Relaxed structures from a DFT study of C at the Σ5 (210)[001] symmetric tilt grain boundary in fcc Rh

They can include metastable forms and reference structures, such as a clean host or a free molecule. Learned potentials proposed many of the starting structures, and made any amorphous part.

A periodic cell (CRh150), relaxed in r2SCAN with the first 25 atoms held:
151
Lattice="9.5015 -4.2492 0 0 8.4984 0 0 0 26.248" pbc="T T T"
Rh 6.651 -1.635 1.146
Rh 0.95 2.614 1.146
Rh 4.751 2.614 1.146
Rh 8.551 2.614 1.146
Rh 2.85 6.863 1.146
Rh 8.551 -3.368 1.787
Rh 2.85 0.881 1.787
Rh 6.651 0.881 1.787
Rh 0.95 5.13 1.787
Rh 4.751 5.13 1.787
Rh 8.551 -3.421 24.378
Rh 2.85 0.828 24.378
Rh 6.651 0.828 24.378
Rh 0.95 5.077 24.378
Rh 4.751 5.077 24.378
Rh 6.651 -1.704 25.025
Rh 0.95 2.545 25.025
Rh 4.751 2.545 25.025
Rh 8.551 2.545 25.025
Rh 2.85 6.794 25.025
Rh 0.95 0.021 26.214
Rh 4.751 0.021 26.214
Rh 8.551 0.021 26.214
Rh 2.85 4.27 26.214
Rh 6.651 4.27 26.214
Rh 4.75 -0.819 2.688
Rh 8.551 -0.82 2.689
Rh 2.851 3.43 2.688
Rh 6.651 3.431 2.686
Rh 0.95 7.681 2.686
Rh 6.65 -2.542 3.572
Rh 0.95 1.707 3.572
Rh 4.751 1.706 3.571
Rh 8.551 1.705 3.57
Rh 2.85 5.955 3.571
Rh 2.85 0.022 4.371
Rh 6.65 0.021 4.371
Rh 0.95 4.27 4.371
Rh 4.75 4.271 4.371
Rh 8.551 4.273 4.367
Rh 4.75 -1.684 5.238
Rh 8.551 -1.685 5.24
Rh 2.85 2.565 5.238
Rh 6.649 2.567 5.234
Rh 0.951 6.816 5.234
Rh 0.95 0.87 6.115
Rh 4.751 0.87 6.112
Rh 8.551 0.871 6.104
Rh 2.85 5.119 6.112
Rh 6.651 5.119 6.115
Rh 2.851 -0.819 6.901
Rh 6.652 -0.822 6.904
Rh 0.949 3.427 6.904
Rh 4.75 3.429 6.901
Rh 8.551 3.435 6.89
Rh 8.552 -2.519 7.787
Rh 2.848 1.729 7.782
Rh 6.654 1.734 7.771
Rh 0.947 5.983 7.771
Rh 4.753 5.978 7.782
Rh 0.949 0.027 8.648
Rh 4.75 0.021 8.641
Rh 8.551 0.03 8.641
Rh 2.851 4.27 8.641
Rh 6.652 4.277 8.648
Rh 4.748 2.588 9.445
Rh 8.551 2.586 9.427
Rh 2.853 6.838 9.444
Rh 6.655 -1.66 9.46
Rh 0.946 2.589 9.46
Rh 2.857 0.857 10.328
Rh 6.633 0.879 10.297
Rh 0.968 5.128 10.296
Rh 4.743 5.106 10.328
Rh 8.551 -3.396 10.351
Rh 8.552 -0.867 11.224
Rh 4.75 -0.849 11.225
Rh 2.851 3.401 11.224
Rh 6.636 3.404 11.231
Rh 0.966 7.653 11.23
Rh 6.623 -2.595 11.898
Rh 0.977 1.655 11.898
Rh 4.745 1.687 11.89
Rh 8.552 1.749 11.869
Rh 2.855 5.936 11.89
Rh 2.869 -0.043 13.087
Rh 6.554 -0.026 13.083
C 8.552 0.009 13.086
Rh 1.048 4.224 13.083
Rh 4.734 4.207 13.087
Rh 8.553 4.213 13.087
Rh 6.626 -2.627 14.268
Rh 0.975 1.622 14.268
Rh 4.744 1.653 14.279
Rh 8.551 1.726 14.297
Rh 2.856 5.902 14.279
Rh 4.752 -0.878 14.94
Rh 8.552 -0.896 14.938
Rh 2.851 3.371 14.939
Rh 6.635 3.375 14.935
Rh 0.968 7.624 14.935
Rh 8.551 -3.429 15.815
Rh 2.857 0.824 15.836
Rh 4.744 5.072 15.836
Rh 6.633 0.846 15.868
Rh 0.967 5.096 15.868
Rh 6.655 -1.697 16.704
Rh 8.551 2.548 16.74
Rh 0.945 2.552 16.704
Rh 4.748 2.552 16.72
Rh 2.853 6.801 16.72
Rh 0.95 -0.012 17.517
Rh 4.75 -0.018 17.523
Rh 8.552 -0.009 17.523
Rh 2.851 4.231 17.523
Rh 6.652 4.237 17.517
Rh 8.551 -2.561 18.379
Rh 2.848 1.688 18.384
Rh 6.654 1.693 18.395
Rh 0.947 5.942 18.395
Rh 4.753 5.937 18.384
Rh 2.851 -0.865 19.264
Rh 6.652 -0.867 19.261
Rh 0.949 3.382 19.261
Rh 4.75 3.385 19.264
Rh 8.551 3.39 19.276
Rh 0.951 0.822 20.048
Rh 2.85 5.071 20.05
Rh 6.651 5.071 20.048
Rh 4.751 0.821 20.05
Rh 8.552 0.823 20.058
Rh 4.751 -1.731 20.929
Rh 8.552 -1.733 20.927
Rh 2.851 2.518 20.929
Rh 6.65 2.519 20.933
Rh 0.952 6.768 20.933
Rh 2.85 -0.03 21.797
Rh 6.65 -0.031 21.796
Rh 0.95 4.218 21.796
Rh 4.751 4.219 21.796
Rh 8.551 4.221 21.8
Rh 6.651 -2.596 22.59
Rh 0.951 1.653 22.59
Rh 4.751 1.652 22.591
Rh 8.552 1.651 22.592
Rh 2.85 5.901 22.591
Rh 4.751 -0.871 23.48
Rh 8.552 -0.872 23.479
Rh 2.852 3.378 23.479
Rh 6.651 3.38 23.482
Rh 0.951 7.629 23.482

A periodic cell (CRh150), relaxed in r2SCAN with the first 25 atoms held:
151
Lattice="9.5015 -4.2492 0 0 8.4984 0 0 0 26.248" pbc="T T T"
Rh 6.651 -1.635 1.146
Rh 0.95 2.614 1.146
Rh 4.751 2.614 1.146
Rh 8.551 2.614 1.146
Rh 2.85 6.863 1.146
Rh 8.551 -3.368 1.787
Rh 2.85 0.881 1.787
Rh 6.651 0.881 1.787
Rh 0.95 5.13 1.787
Rh 4.751 5.13 1.787
Rh 8.551 -3.421 24.378
Rh 2.85 0.828 24.378
Rh 6.651 0.828 24.378
Rh 0.95 5.077 24.378
Rh 4.751 5.077 24.378
Rh 6.651 -1.704 25.025
Rh 0.95 2.545 25.025
Rh 4.751 2.545 25.025
Rh 8.551 2.545 25.025
Rh 2.85 6.794 25.025
Rh 0.95 0.021 26.214
Rh 4.751 0.021 26.214
Rh 8.551 0.021 26.214
Rh 2.85 4.27 26.214
Rh 6.651 4.27 26.214
Rh 4.751 -0.816 2.687
Rh 8.552 -0.817 2.688
Rh 2.85 3.432 2.688
Rh 6.651 3.434 2.687
Rh 0.95 7.684 2.684
Rh 6.651 -2.538 3.572
Rh 0.95 1.71 3.573
Rh 4.75 1.711 3.572
Rh 8.551 1.709 3.569
Rh 2.85 5.959 3.569
Rh 2.85 0.029 4.369
Rh 6.65 0.028 4.37
Rh 0.95 4.275 4.37
Rh 4.751 4.277 4.37
Rh 8.551 4.278 4.369
Rh 4.752 -1.674 5.235
Rh 8.551 -1.677 5.239
Rh 2.85 2.572 5.239
Rh 6.649 2.575 5.235
Rh 0.95 6.829 5.228
Rh 0.95 0.88 6.118
Rh 4.75 0.881 6.114
Rh 8.553 0.883 6.103
Rh 2.849 5.133 6.104
Rh 6.652 5.13 6.114
Rh 2.851 -0.806 6.894
Rh 6.65 -0.808 6.903
Rh 0.95 3.442 6.905
Rh 4.751 3.441 6.902
Rh 8.55 3.443 6.895
Rh 8.549 -2.51 7.791
Rh 2.853 1.74 7.79
Rh 6.649 1.748 7.776
Rh 0.95 5.995 7.76
Rh 4.753 5.997 7.776
Rh 4.755 0.038 8.644
Rh 8.53 0.049 8.617
Rh 2.872 4.299 8.617
Rh 6.646 4.287 8.644
Rh 0.949 0.035 8.658
Rh 0.95 2.578 9.429
Rh 8.544 2.599 9.439
Rh 2.858 6.849 9.439
Rh 6.657 -1.652 9.452
Rh 4.745 2.597 9.451
Rh 8.523 -3.409 10.341
Rh 2.878 0.841 10.341
Rh 6.654 0.89 10.324
Rh 4.748 5.14 10.324
Rh 0.951 5.209 10.305
Rh 4.774 -0.824 11.247
Rh 6.627 3.425 11.246
Rh 0.95 7.653 11.235
Rh 8.447 -0.813 11.274
Rh 2.955 3.437 11.273
C 0.95 3.498 11.326
Rh 6.634 -2.566 11.908
Rh 4.768 1.683 11.908
Rh 8.502 1.767 11.919
Rh 2.9 6.016 11.919
Rh 0.95 1.606 11.961
Rh 2.861 -0.019 13.1
Rh 6.63 -0.016 13.128
Rh 4.774 4.232 13.128
Rh 8.543 4.229 13.101
Rh 0.951 4.246 13.183
Rh 6.652 -2.612 14.283
Rh 0.95 1.622 14.327
Rh 4.749 1.637 14.283
Rh 8.558 1.621 14.288
Rh 2.843 5.871 14.288
Rh 4.746 -0.887 14.928
Rh 6.657 3.362 14.928
Rh 0.951 7.606 14.929
Rh 8.549 -0.888 14.954
Rh 2.855 3.361 14.953
Rh 8.545 -3.437 15.842
Rh 2.857 0.813 15.842
Rh 6.647 0.815 15.835
Rh 4.754 5.064 15.835
Rh 0.95 5.078 15.868
Rh 6.65 -1.714 16.719
Rh 0.95 2.539 16.732
Rh 4.752 2.535 16.719
Rh 8.551 2.535 16.716
Rh 2.85 6.784 16.717
Rh 0.951 -0.03 17.518
Rh 4.752 -0.031 17.518
Rh 8.549 -0.027 17.526
Rh 2.854 4.222 17.526
Rh 6.65 4.219 17.518
Rh 8.55 -2.572 18.389
Rh 2.851 1.677 18.389
Rh 6.651 1.676 18.387
Rh 0.95 5.93 18.403
Rh 4.751 5.926 18.387
Rh 2.852 -0.876 19.263
Rh 6.65 -0.878 19.266
Rh 0.95 3.374 19.27
Rh 4.751 3.372 19.266
Rh 8.55 3.373 19.264
Rh 0.95 0.811 20.048
Rh 4.752 0.811 20.049
Rh 6.65 5.06 20.049
Rh 8.55 0.812 20.053
Rh 2.852 5.061 20.053
Rh 4.751 -1.739 20.932
Rh 8.552 -1.739 20.931
Rh 2.851 2.51 20.931
Rh 6.651 2.511 20.932
Rh 0.951 6.761 20.933
Rh 2.85 -0.036 21.797
Rh 6.651 -0.036 21.798
Rh 0.95 4.214 21.8
Rh 4.751 4.213 21.797
Rh 8.551 4.214 21.797
Rh 6.651 -2.602 22.591
Rh 0.951 1.648 22.591
Rh 4.751 1.648 22.591
Rh 8.552 1.649 22.593
Rh 2.851 5.898 22.593
Rh 4.751 -0.873 23.48
Rh 8.552 -0.873 23.48
Rh 2.851 3.376 23.48
Rh 6.651 3.376 23.48
Rh 0.95 7.626 23.48

A periodic cell (CRh150), relaxed in r2SCAN with the first 25 atoms held:
151
Lattice="9.5015 -4.2492 0 0 8.4984 0 0 0 26.248" pbc="T T T"
Rh 6.651 -1.635 1.146
Rh 0.95 2.614 1.146
Rh 4.751 2.614 1.146
Rh 8.551 2.614 1.146
Rh 2.85 6.863 1.146
Rh 8.551 -3.368 1.787
Rh 2.85 0.881 1.787
Rh 6.651 0.881 1.787
Rh 0.95 5.13 1.787
Rh 4.751 5.13 1.787
Rh 8.551 -3.421 24.378
Rh 2.85 0.828 24.378
Rh 6.651 0.828 24.378
Rh 0.95 5.077 24.378
Rh 4.751 5.077 24.378
Rh 6.651 -1.704 25.025
Rh 0.95 2.545 25.025
Rh 4.751 2.545 25.025
Rh 8.551 2.545 25.025
Rh 2.85 6.794 25.025
Rh 0.95 0.021 26.214
Rh 4.751 0.021 26.214
Rh 8.551 0.021 26.214
Rh 2.85 4.27 26.214
Rh 6.651 4.27 26.214
Rh 4.751 -0.82 2.687
Rh 8.551 -0.82 2.688
Rh 2.851 3.429 2.688
Rh 6.651 3.429 2.688
Rh 0.95 7.679 2.688
Rh 6.651 -2.544 3.572
Rh 0.95 1.705 3.572
Rh 4.751 1.705 3.572
Rh 8.551 1.705 3.57
Rh 2.85 5.955 3.57
Rh 2.85 0.02 4.37
Rh 6.651 0.02 4.37
Rh 0.95 4.27 4.368
Rh 4.75 4.269 4.37
Rh 8.551 4.27 4.37
Rh 4.75 -1.686 5.236
Rh 8.551 -1.687 5.237
Rh 2.85 2.563 5.237
Rh 6.651 2.563 5.236
Rh 0.95 6.814 5.235
Rh 0.95 0.866 6.115
Rh 4.752 0.866 6.114
Rh 8.55 0.866 6.111
Rh 2.852 5.116 6.111
Rh 6.651 5.115 6.114
Rh 2.852 -0.824 6.902
Rh 6.65 -0.825 6.899
Rh 0.95 3.426 6.895
Rh 4.751 3.424 6.9
Rh 8.55 3.425 6.902
Rh 8.551 -2.523 7.778
Rh 2.852 1.726 7.779
Rh 6.651 1.725 7.78
Rh 0.95 5.979 7.765
Rh 4.751 5.975 7.78
Rh 0.95 0.019 8.648
Rh 4.752 0.018 8.648
Rh 8.549 0.021 8.64
Rh 2.854 4.271 8.64
Rh 6.65 4.267 8.648
Rh 6.65 -1.667 9.446
Rh 0.95 2.587 9.434
Rh 4.752 2.582 9.446
Rh 8.551 2.583 9.448
Rh 2.851 6.832 9.448
Rh 8.544 -3.393 10.325
Rh 2.858 0.856 10.326
Rh 6.647 0.858 10.33
Rh 0.95 5.12 10.3
Rh 4.754 5.108 10.331
Rh 4.747 -0.846 11.236
Rh 8.548 -0.849 11.213
Rh 2.854 3.401 11.213
Rh 6.655 3.403 11.236
Rh 0.95 7.648 11.235
Rh 0.95 1.67 11.845
Rh 6.651 -2.564 11.889
Rh 4.751 1.685 11.889
Rh 8.559 1.667 11.879
Rh 2.842 5.917 11.879
Rh 6.633 -0.01 13.048
Rh 4.771 4.24 13.049
Rh 0.951 4.27 12.989
Rh 2.864 -0.033 13.077
Rh 8.539 4.216 13.077
Rh 0.951 1.561 14.205
Rh 6.637 -2.614 14.262
Rh 4.765 1.634 14.262
Rh 8.502 1.722 14.253
Rh 2.9 5.972 14.253
C 0.951 3.461 14.825
Rh 4.778 -0.866 14.919
Rh 8.451 -0.854 14.888
Rh 2.953 3.395 14.886
Rh 6.625 3.384 14.919
Rh 0.951 7.611 14.935
Rh 8.525 -3.453 15.824
Rh 2.877 0.797 15.824
Rh 6.655 0.846 15.84
Rh 4.747 5.096 15.84
Rh 0.95 5.166 15.862
Rh 6.658 -1.7 16.713
Rh 0.95 2.532 16.732
Rh 4.744 2.55 16.712
Rh 8.544 2.553 16.726
Rh 2.859 6.803 16.727
Rh 0.95 -0.013 17.508
Rh 4.756 -0.01 17.521
Rh 8.53 0.001 17.546
Rh 2.872 4.25 17.546
Rh 6.646 4.239 17.52
Rh 8.55 -2.559 18.375
Rh 2.852 1.69 18.375
Rh 6.648 1.699 18.389
Rh 0.95 5.945 18.407
Rh 4.753 5.948 18.389
Rh 2.852 -0.858 19.272
Rh 6.651 -0.861 19.262
Rh 0.95 3.39 19.259
Rh 4.751 3.388 19.262
Rh 8.55 3.392 19.271
Rh 0.951 0.826 20.045
Rh 4.75 0.827 20.049
Rh 6.653 5.076 20.049
Rh 8.553 0.829 20.059
Rh 2.85 5.078 20.058
Rh 4.753 -1.727 20.933
Rh 8.552 -1.73 20.929
Rh 2.851 2.519 20.928
Rh 6.65 2.522 20.932
Rh 0.951 6.776 20.939
Rh 2.85 -0.027 21.799
Rh 6.651 -0.029 21.797
Rh 0.95 4.219 21.797
Rh 4.751 4.221 21.797
Rh 8.552 4.222 21.798
Rh 6.651 -2.595 22.591
Rh 0.95 1.654 22.59
Rh 4.751 1.655 22.591
Rh 8.552 1.653 22.593
Rh 2.85 5.902 22.593
Rh 4.751 -0.869 23.481
Rh 8.552 -0.871 23.479
Rh 2.85 3.378 23.479
Rh 6.652 3.38 23.48
Rh 0.951 7.631 23.483

A periodic cell (CRh150), relaxed in r2SCAN with the first 25 atoms held:
151
Lattice="9.5015 -4.2492 0 0 8.4984 0 0 0 26.248" pbc="T T T"
Rh 6.651 -1.635 1.146
Rh 0.95 2.614 1.146
Rh 4.751 2.614 1.146
Rh 8.551 2.614 1.146
Rh 2.85 6.863 1.146
Rh 8.551 -3.368 1.787
Rh 2.85 0.881 1.787
Rh 6.651 0.881 1.787
Rh 0.95 5.13 1.787
Rh 4.751 5.13 1.787
Rh 8.551 -3.421 24.378
Rh 2.85 0.828 24.378
Rh 6.651 0.828 24.378
Rh 0.95 5.077 24.378
Rh 4.751 5.077 24.378
Rh 6.651 -1.704 25.025
Rh 0.95 2.545 25.025
Rh 4.751 2.545 25.025
Rh 8.551 2.545 25.025
Rh 2.85 6.794 25.025
Rh 0.95 0.021 26.214
Rh 4.751 0.021 26.214
Rh 8.551 0.021 26.214
Rh 2.85 4.27 26.214
Rh 6.651 4.27 26.214
Rh 4.751 -0.818 2.688
Rh 8.552 -0.819 2.689
Rh 2.851 3.431 2.689
Rh 6.652 3.432 2.689
Rh 0.951 7.681 2.688
Rh 6.651 -2.541 3.574
Rh 0.952 1.708 3.573
Rh 4.751 1.708 3.573
Rh 8.552 1.707 3.574
Rh 2.851 5.958 3.572
Rh 2.852 0.024 4.371
Rh 6.65 0.023 4.373
Rh 0.953 4.272 4.371
Rh 4.75 4.273 4.372
Rh 8.552 4.275 4.372
Rh 4.751 -1.68 5.24
Rh 8.552 -1.681 5.241
Rh 2.85 2.567 5.24
Rh 6.65 2.568 5.239
Rh 0.953 6.82 5.237
Rh 0.951 0.873 6.119
Rh 4.752 0.873 6.119
Rh 8.555 0.876 6.103
Rh 2.852 5.122 6.118
Rh 6.653 5.121 6.116
Rh 2.852 -0.815 6.903
Rh 6.655 -0.815 6.908
Rh 0.949 3.433 6.906
Rh 4.751 3.433 6.904
Rh 8.553 3.433 6.899
Rh 8.553 -2.514 7.787
Rh 2.851 1.733 7.787
Rh 6.656 1.734 7.785
Rh 0.949 5.983 7.78
Rh 4.755 5.982 7.781
Rh 4.766 0.024 8.645
Rh 2.848 4.28 8.648
Rh 6.653 4.278 8.649
Rh 0.951 0.028 8.655
Rh 8.555 0.03 8.652
Rh 0.951 2.594 9.448
Rh 4.753 2.592 9.448
Rh 8.551 2.594 9.441
Rh 2.853 6.844 9.444
Rh 6.664 -1.654 9.459
Rh 8.535 -3.398 10.333
Rh 2.868 0.861 10.326
Rh 6.663 0.866 10.337
Rh 0.952 5.136 10.325
Rh 4.75 5.121 10.319
Rh 4.759 -0.826 11.238
Rh 2.868 3.42 11.21
Rh 6.633 3.415 11.24
Rh 0.963 7.645 11.234
Rh 8.536 -0.851 11.335
Rh 6.617 -2.575 11.9
Rh 0.969 1.65 11.867
Rh 4.749 1.698 11.892
Rh 8.529 1.746 11.891
Rh 2.894 5.966 11.885
C 9.394 -1.31 13.087
Rh 2.846 0.013 13.084
Rh 6.586 0.021 13.087
Rh 4.737 4.215 13.09
Rh 8.529 4.196 13.09
Rh 0.982 4.536 13.073
Rh 6.617 -2.624 14.27
Rh 0.958 1.603 14.303
Rh 4.742 1.653 14.278
Rh 8.52 1.704 14.277
Rh 2.886 5.92 14.286
Rh 8.53 -0.889 14.833
Rh 4.756 -0.866 14.925
Rh 2.858 3.379 14.95
Rh 6.63 3.375 14.928
Rh 0.959 7.602 14.931
Rh 8.532 -3.442 15.835
Rh 2.86 0.819 15.836
Rh 6.658 0.822 15.828
Rh 0.946 5.094 15.838
Rh 4.745 5.077 15.844
Rh 6.658 -1.702 16.707
Rh 0.945 2.549 16.716
Rh 4.747 2.546 16.716
Rh 8.547 2.547 16.725
Rh 2.85 6.798 16.721
Rh 0.947 -0.02 17.511
Rh 4.76 -0.023 17.518
Rh 8.55 -0.017 17.514
Rh 2.844 4.233 17.515
Rh 6.648 4.231 17.517
Rh 8.549 -2.563 18.38
Rh 2.846 1.684 18.379
Rh 6.65 1.685 18.38
Rh 0.945 5.933 18.387
Rh 4.75 5.934 18.385
Rh 2.85 -0.867 19.261
Rh 6.652 -0.868 19.258
Rh 0.945 3.381 19.258
Rh 4.748 3.381 19.261
Rh 8.55 3.381 19.267
Rh 0.948 0.819 20.045
Rh 4.748 0.819 20.043
Rh 2.849 5.068 20.044
Rh 6.65 5.067 20.047
Rh 8.552 0.822 20.06
Rh 4.75 -1.733 20.928
Rh 8.55 -1.733 20.926
Rh 2.849 2.515 20.927
Rh 6.648 2.516 20.928
Rh 0.952 6.767 20.93
Rh 2.85 -0.032 21.796
Rh 6.649 -0.033 21.794
Rh 0.951 4.217 21.797
Rh 4.749 4.218 21.795
Rh 8.55 4.219 21.796
Rh 6.65 -2.598 22.59
Rh 0.951 1.651 22.589
Rh 4.751 1.651 22.589
Rh 8.551 1.651 22.588
Rh 2.85 5.901 22.591
Rh 4.751 -0.871 23.479
Rh 8.551 -0.872 23.479
Rh 2.851 3.377 23.478
Rh 6.651 3.378 23.479
Rh 0.95 7.628 23.48

A periodic cell (CRh150), relaxed in r2SCAN with the first 25 atoms held:
151
Lattice="9.5015 -4.2492 0 0 8.4984 0 0 0 26.248" pbc="T T T"
Rh 6.651 -1.635 1.146
Rh 0.95 2.614 1.146
Rh 4.751 2.614 1.146
Rh 8.551 2.614 1.146
Rh 2.85 6.863 1.146
Rh 8.551 -3.368 1.787
Rh 2.85 0.881 1.787
Rh 6.651 0.881 1.787
Rh 0.95 5.13 1.787
Rh 4.751 5.13 1.787
Rh 8.551 -3.421 24.378
Rh 2.85 0.828 24.378
Rh 6.651 0.828 24.378
Rh 0.95 5.077 24.378
Rh 4.751 5.077 24.378
Rh 6.651 -1.704 25.025
Rh 0.95 2.545 25.025
Rh 4.751 2.545 25.025
Rh 8.551 2.545 25.025
Rh 2.85 6.794 25.025
Rh 0.95 0.021 26.214
Rh 4.751 0.021 26.214
Rh 8.551 0.021 26.214
Rh 2.85 4.27 26.214
Rh 6.651 4.27 26.214
Rh 4.751 -0.818 2.688
Rh 8.551 -0.816 2.687
Rh 2.851 3.433 2.685
Rh 6.652 3.433 2.687
Rh 0.951 7.681 2.688
Rh 6.65 -2.538 3.572
Rh 0.95 1.709 3.569
Rh 4.75 1.709 3.569
Rh 8.552 1.711 3.572
Rh 2.85 5.959 3.572
Rh 2.85 0.027 4.371
Rh 6.651 0.028 4.37
Rh 0.95 4.276 4.368
Rh 4.75 4.276 4.368
Rh 8.55 4.277 4.37
Rh 4.751 -1.678 5.239
Rh 8.551 -1.676 5.234
Rh 2.85 2.575 5.232
Rh 6.651 2.573 5.234
Rh 0.95 6.821 5.239
Rh 0.95 0.879 6.108
Rh 4.752 0.879 6.108
Rh 8.552 0.88 6.113
Rh 2.851 5.131 6.113
Rh 6.652 5.129 6.113
Rh 2.851 -0.809 6.901
Rh 6.65 -0.809 6.901
Rh 0.95 3.443 6.897
Rh 4.751 3.443 6.897
Rh 8.552 3.441 6.902
Rh 8.546 -2.506 7.778
Rh 6.657 1.743 7.778
Rh 2.851 1.757 7.766
Rh 0.953 5.988 7.785
Rh 4.749 5.988 7.784
Rh 0.936 0.037 8.638
Rh 4.766 0.037 8.638
Rh 8.555 0.042 8.643
Rh 6.648 4.292 8.643
Rh 2.851 4.281 8.652
Rh 6.648 -1.648 9.45
Rh 0.93 2.613 9.428
Rh 4.772 2.613 9.428
Rh 8.555 2.601 9.449
Rh 2.851 6.838 9.457
Rh 2.851 0.829 10.238
Rh 8.549 -3.375 10.313
Rh 6.655 0.875 10.313
Rh 0.956 5.123 10.351
Rh 4.746 5.124 10.352
Rh 4.786 -0.851 11.233
Rh 8.539 -0.806 11.229
Rh 6.665 3.444 11.23
Rh 0.916 7.647 11.233
Rh 2.852 3.476 11.275
Rh 6.67 -2.541 11.901
Rh 0.853 1.726 11.936
Rh 4.85 1.726 11.936
Rh 8.534 1.708 11.9
Rh 2.851 6.015 11.927
C 2.852 1.627 12.025
Rh 6.659 -0.009 13.09
Rh 8.548 4.24 13.09
Rh 0.913 4.262 13.136
Rh 4.791 4.263 13.135
Rh 2.851 0.028 13.176
Rh 6.654 -2.605 14.281
Rh 0.921 1.648 14.325
Rh 4.78 1.647 14.325
Rh 8.549 1.644 14.281
Rh 2.851 5.854 14.289
Rh 4.755 -0.885 14.924
Rh 8.54 -0.872 14.936
Rh 2.852 3.358 14.949
Rh 6.665 3.377 14.936
Rh 0.947 7.614 14.924
Rh 8.544 -3.425 15.848
Rh 2.851 0.83 15.839
Rh 6.659 0.824 15.848
Rh 0.946 5.072 15.833
Rh 4.755 5.072 15.833
Rh 6.649 -1.707 16.719
Rh 0.949 2.548 16.734
Rh 4.753 2.548 16.733
Rh 8.554 2.542 16.718
Rh 2.851 6.792 16.708
Rh 0.953 -0.024 17.516
Rh 4.749 -0.024 17.516
Rh 8.552 -0.022 17.521
Rh 2.851 4.229 17.525
Rh 6.652 4.227 17.521
Rh 8.551 -2.567 18.39
Rh 2.851 1.684 18.393
Rh 6.652 1.683 18.39
Rh 0.952 5.931 18.386
Rh 4.75 5.931 18.386
Rh 2.851 -0.873 19.259
Rh 6.65 -0.872 19.263
Rh 0.951 3.379 19.27
Rh 4.75 3.378 19.269
Rh 8.553 3.377 19.263
Rh 0.952 0.815 20.048
Rh 4.751 0.815 20.048
Rh 8.553 0.816 20.049
Rh 6.651 5.066 20.049
Rh 2.851 5.066 20.05
Rh 4.751 -1.735 20.93
Rh 8.552 -1.735 20.931
Rh 2.851 2.515 20.936
Rh 6.652 2.514 20.93
Rh 0.951 6.764 20.93
Rh 2.85 -0.033 21.796
Rh 6.651 -0.033 21.796
Rh 0.95 4.217 21.8
Rh 4.751 4.217 21.8
Rh 8.551 4.216 21.796
Rh 6.652 -2.599 22.591
Rh 0.95 1.65 22.59
Rh 4.752 1.65 22.59
Rh 8.552 1.651 22.591
Rh 2.851 5.9 22.591
Rh 4.751 -0.872 23.48
Rh 8.552 -0.871 23.481
Rh 2.851 3.378 23.481
Rh 6.652 3.378 23.48
Rh 0.951 7.627 23.479
